Relaxed structures from a DFT study of an interstitial N2 molecule in amorphous In-Zn oxide (In:Zn = 1:3)

They can include metastable forms and reference structures, such as a clean host or a free molecule. Learned potentials proposed many of the starting structures, and made any amorphous part.

A periodic cell (In18N2O81Zn54), relaxed in r2SCAN:
155
Lattice="12.3941 0 0 0 12.3941 0 0 0 12.3941" pbc="T T T"
Zn 9.234 0.616 0.305
O 10.259 9.452 0.263
Zn 10.165 7.491 0.512
Zn 1.3 8.299 0.462
O 8.862 2.734 0.691
Zn 8.936 4.711 0.663
N 5.139 8.987 0.755
O 0.69 4.752 0.852
O 8.111 11.519 0.913
Zn 1.591 12.061 0.909
O 0.619 1.461 1.145
O 8.157 8.199 1.097
O 6.948 4.808 1.166
O 4.633 11.61 1.244
O 12.335 11.141 1.323
Zn 6.455 12.326 1.322
O 5.731 1.778 1.368
In 6.672 6.813 1.537
O 12.078 7.68 1.478
N 5.863 9.427 1.454
O 3.281 4.578 1.677
O 10.038 5.811 1.723
Zn 3.053 6.658 1.933
In 1.477 3.157 2.043
O 2.474 8.771 2.002
Zn 3.96 0.955 2.067
Zn 7.141 3.018 2.062
O 10.113 0.792 2.209
In 11.382 9.565 2.151
Zn 10.286 2.703 2.256
In 12.142 5.774 2.446
Zn 11.949 0.301 2.499
Zn 3.467 10.384 2.491
O 4.921 6.706 2.706
O 2.476 12.01 2.682
Zn 8.264 8.895 2.94
O 11.944 3.516 2.969
Zn 4.714 4.628 2.973
Zn 8.857 11.969 2.999
O 2.868 2.135 3.19
O 6.995 0.104 3.27
O 9.713 10.157 3.307
O 8.822 3.46 3.354
O 1.62 6.292 3.376
O 7.785 7.011 3.446
O 5.966 3.308 3.737
In 9.159 5.485 3.725
Zn 1.636 8.292 3.704
O 4.613 9.857 4.006
O 12.259 9.007 4.101
Zn 6.073 11.06 4.179
Zn 4.801 7.841 4.301
O 12.377 0.16 4.386
Zn 2.054 0.391 4.449
O 11.124 5.743 4.383
Zn 6.385 1.549 4.454
O 7.429 9.68 4.669
Zn 3.421 3.063 4.773
Zn 11.985 3.909 4.899
O 4.199 4.816 4.963
Zn 0.246 10.657 5.046
O 2.974 7.989 5.144
Zn 8.949 2.819 5.156
Zn 11.435 7.521 5.222
O 1.496 3.862 5.386
In 2.309 5.877 5.386
Zn 7.679 7.295 5.382
O 9.18 12.32 5.351
Zn 6.155 4.28 5.538
In 9.42 10.115 5.471
O 2.066 11.068 5.618
O 5.911 0.056 5.681
O 7.988 5.283 5.653
Zn 3.52 9.821 5.728
O 9.58 7.965 5.781
O 3.187 1.467 5.894
O 10.706 2.769 5.875
O 7.313 2.484 5.994
O 5.869 7.617 6.004
In 11.093 0.596 6.133
O 0.523 6.913 6.313
O 11.208 10.735 6.448
Zn 6.43 9.459 6.499
Zn 7.666 12.218 6.507
O 0.592 0.795 7.107
In 1.679 2.536 7.064
O 4.872 10.427 7.112
In 4.502 0.326 7.199
O 3.065 6.184 7.378
O 8.162 9.779 7.352
Zn 4.978 6.603 7.462
Zn 1.782 7.847 7.539
Zn 1.683 11.441 7.486
O 5.963 4.845 7.605
Zn 10.591 3.271 7.845
In 8.098 5.131 7.756
Zn 11.809 6.326 7.831
Zn 9.238 8.138 7.776
Zn 7.416 1.998 7.86
O 0.261 3.872 7.99
O 10.245 5.268 8.201
O 2.415 9.487 8.194
O 10.538 1.251 8.268
Zn 11.242 10.085 8.33
O 5.554 1.769 8.386
O 7.639 12.362 8.413
O 10.993 8.155 8.553
O 3.058 12.317 8.645
O 2.954 3.121 8.661
O 8.573 3.279 8.654
Zn 4.339 9.522 8.719
In 2.087 5.141 8.937
O 8.146 6.94 8.896
Zn 12.228 0.546 8.964
O 0.37 11.099 8.986
In 4.942 3.7 9.081
O 0.924 6.887 9.076
O 5.184 7.772 9.055
Zn 8.146 10.505 9.187
Zn 9.662 0.257 9.741
O 10.021 10.729 9.703
Zn 0.013 3.244 9.784
Zn 6.507 0.636 9.928
Zn 9.645 6.102 9.965
Zn 6.906 7.88 10.112
O 3.873 5.314 10.243
Zn 12.078 7.833 10.238
In 1.88 10.287 10.169
In 2.86 1.221 10.323
O 0.777 1.544 10.283
O 1.091 4.592 10.676
O 3.86 9.588 10.692
O 7.333 9.644 10.672
O 8.207 1.033 10.844
In 8.798 3.002 10.806
O 6.184 3.359 10.754
O 4.933 0.492 10.937
In 4.146 7.392 10.903
O 10.958 3.253 11.123
O 8.506 5.047 11.164
O 10.937 6.61 11.286
O 0.479 9.242 11.323
O 10.777 0.201 11.514
Zn 11.235 10.69 11.546
Zn 6.519 5.038 11.554
O 2.35 11.836 11.555
O 6.044 6.887 11.739
O 3.266 2.64 11.826
Zn 11.866 4.966 11.757
Zn 4.279 11.238 11.768
Zn 12.001 1.612 11.919
Zn 5.165 2.228 12.009
In 2.68 4.676 12.026
O 2.695 6.898 12.324
Zn 8.349 9.851 12.306

A periodic cell (In18N2O81Zn54), relaxed in HSE06:
155
Lattice="12.3941 0 0 0 12.3941 0 0 0 12.3941" pbc="T T T"
Zn 9.236 0.624 0.302
O 10.256 9.454 0.272
Zn 10.184 7.49 0.506
Zn 1.303 8.299 0.469
O 8.882 2.744 0.688
Zn 8.93 4.713 0.66
N 5.135 8.972 0.755
O 0.695 4.757 0.854
O 8.103 11.531 0.909
Zn 1.59 12.057 0.933
O 0.619 1.46 1.144
O 8.143 8.194 1.111
O 6.955 4.817 1.161
O 4.633 11.601 1.239
Zn 6.443 12.332 1.335
O 5.723 1.785 1.363
O 12.366 11.136 1.409
In 6.671 6.808 1.536
O 12.075 7.684 1.489
N 5.843 9.412 1.459
O 3.294 4.587 1.644
O 10.049 5.807 1.712
Zn 3.062 6.655 1.924
In 1.468 3.159 2.018
O 2.478 8.777 2.005
Zn 3.967 0.967 2.081
Zn 7.131 3.032 2.063
In 11.376 9.566 2.15
O 10.111 0.795 2.214
Zn 10.28 2.705 2.26
In 12.149 5.776 2.441
Zn 11.943 0.311 2.518
Zn 3.475 10.391 2.498
O 4.933 6.71 2.701
O 2.514 12.038 2.702
O 11.953 3.522 2.958
Zn 4.698 4.621 2.975
Zn 8.264 8.881 2.955
Zn 8.85 11.949 2.96
O 2.865 2.182 3.162
O 6.996 0.102 3.278
O 9.712 10.146 3.308
O 8.826 3.48 3.355
O 1.622 6.282 3.374
O 7.795 6.993 3.442
O 5.965 3.303 3.739
In 9.173 5.491 3.706
Zn 1.631 8.281 3.696
O 4.616 9.862 4.016
O 12.258 9.008 4.092
Zn 6.082 11.061 4.203
Zn 4.796 7.843 4.303
O 12.373 0.168 4.406
O 11.124 5.749 4.361
Zn 2.046 0.373 4.474
Zn 6.407 1.544 4.471
O 7.432 9.678 4.676
Zn 3.374 3.069 4.775
Zn 11.989 3.903 4.886
O 4.185 4.812 4.954
Zn 0.234 10.657 5.046
O 2.971 7.986 5.141
Zn 8.95 2.858 5.163
Zn 11.436 7.527 5.205
O 1.49 3.872 5.415
In 2.307 5.881 5.384
Zn 7.685 7.279 5.374
O 9.186 12.303 5.388
Zn 6.156 4.278 5.533
In 9.415 10.117 5.468
O 2.052 11.052 5.634
O 5.92 0.055 5.706
O 8.002 5.274 5.658
Zn 3.52 9.825 5.723
O 9.579 7.975 5.778
O 3.176 1.464 5.895
O 10.71 2.762 5.866
O 7.322 2.487 5.998
O 5.878 7.607 6.002
In 11.09 0.593 6.142
O 0.519 6.912 6.301
O 11.201 10.729 6.443
Zn 6.422 9.444 6.506
Zn 7.671 12.196 6.538
O 0.59 0.797 7.107
In 1.67 2.532 7.073
O 4.866 10.425 7.117
In 4.503 0.344 7.197
O 3.063 6.19 7.369
O 8.157 9.785 7.352
Zn 4.98 6.599 7.466
Zn 1.783 7.84 7.534
Zn 1.691 11.441 7.505
O 5.967 4.841 7.611
Zn 10.612 3.277 7.834
In 8.098 5.126 7.754
Zn 11.805 6.334 7.821
Zn 9.239 8.136 7.77
Zn 7.415 2.016 7.864
O 0.252 3.846 8.005
O 10.239 5.275 8.186
O 2.398 9.482 8.218
O 10.55 1.251 8.27
Zn 11.25 10.088 8.317
O 5.551 1.777 8.382
O 7.649 12.38 8.44
O 2.955 3.164 8.62
O 10.991 8.162 8.553
O 3.068 12.348 8.635
O 8.581 3.29 8.659
Zn 4.318 9.519 8.721
In 2.094 5.15 8.929
O 8.143 6.932 8.882
Zn 12.237 0.542 8.959
O 0.374 11.094 9.003
In 4.929 3.704 9.071
O 0.919 6.873 9.059
O 5.175 7.775 9.06
Zn 8.141 10.503 9.188
Zn 9.639 0.269 9.722
O 10.019 10.739 9.685
Zn 0.07 3.235 9.808
Zn 6.504 0.682 9.94
Zn 9.644 6.095 9.951
Zn 6.901 7.871 10.109
O 3.863 5.328 10.233
Zn 12.081 7.814 10.228
In 1.866 10.268 10.187
In 2.862 1.186 10.345
O 0.796 1.525 10.283
O 6.135 3.37 10.743
O 1.108 4.616 10.675
O 3.842 9.575 10.699
O 7.35 9.628 10.671
O 8.213 1.073 10.844
In 8.856 3.01 10.801
O 4.926 0.49 10.939
In 4.152 7.389 10.904
O 10.984 3.25 11.12
O 8.512 5.031 11.154
O 10.934 6.602 11.276
O 0.472 9.224 11.319
O 10.768 0.188 11.508
Zn 6.531 5.029 11.55
Zn 11.168 10.66 11.47
O 2.341 11.817 11.564
O 6.039 6.879 11.736
O 3.248 2.645 11.798
Zn 11.878 4.966 11.753
Zn 4.272 11.233 11.766
Zn 12.009 1.578 11.909
Zn 5.142 2.236 12.008
In 2.691 4.685 12.012
O 2.703 6.904 12.316
Zn 8.334 9.844 12.327
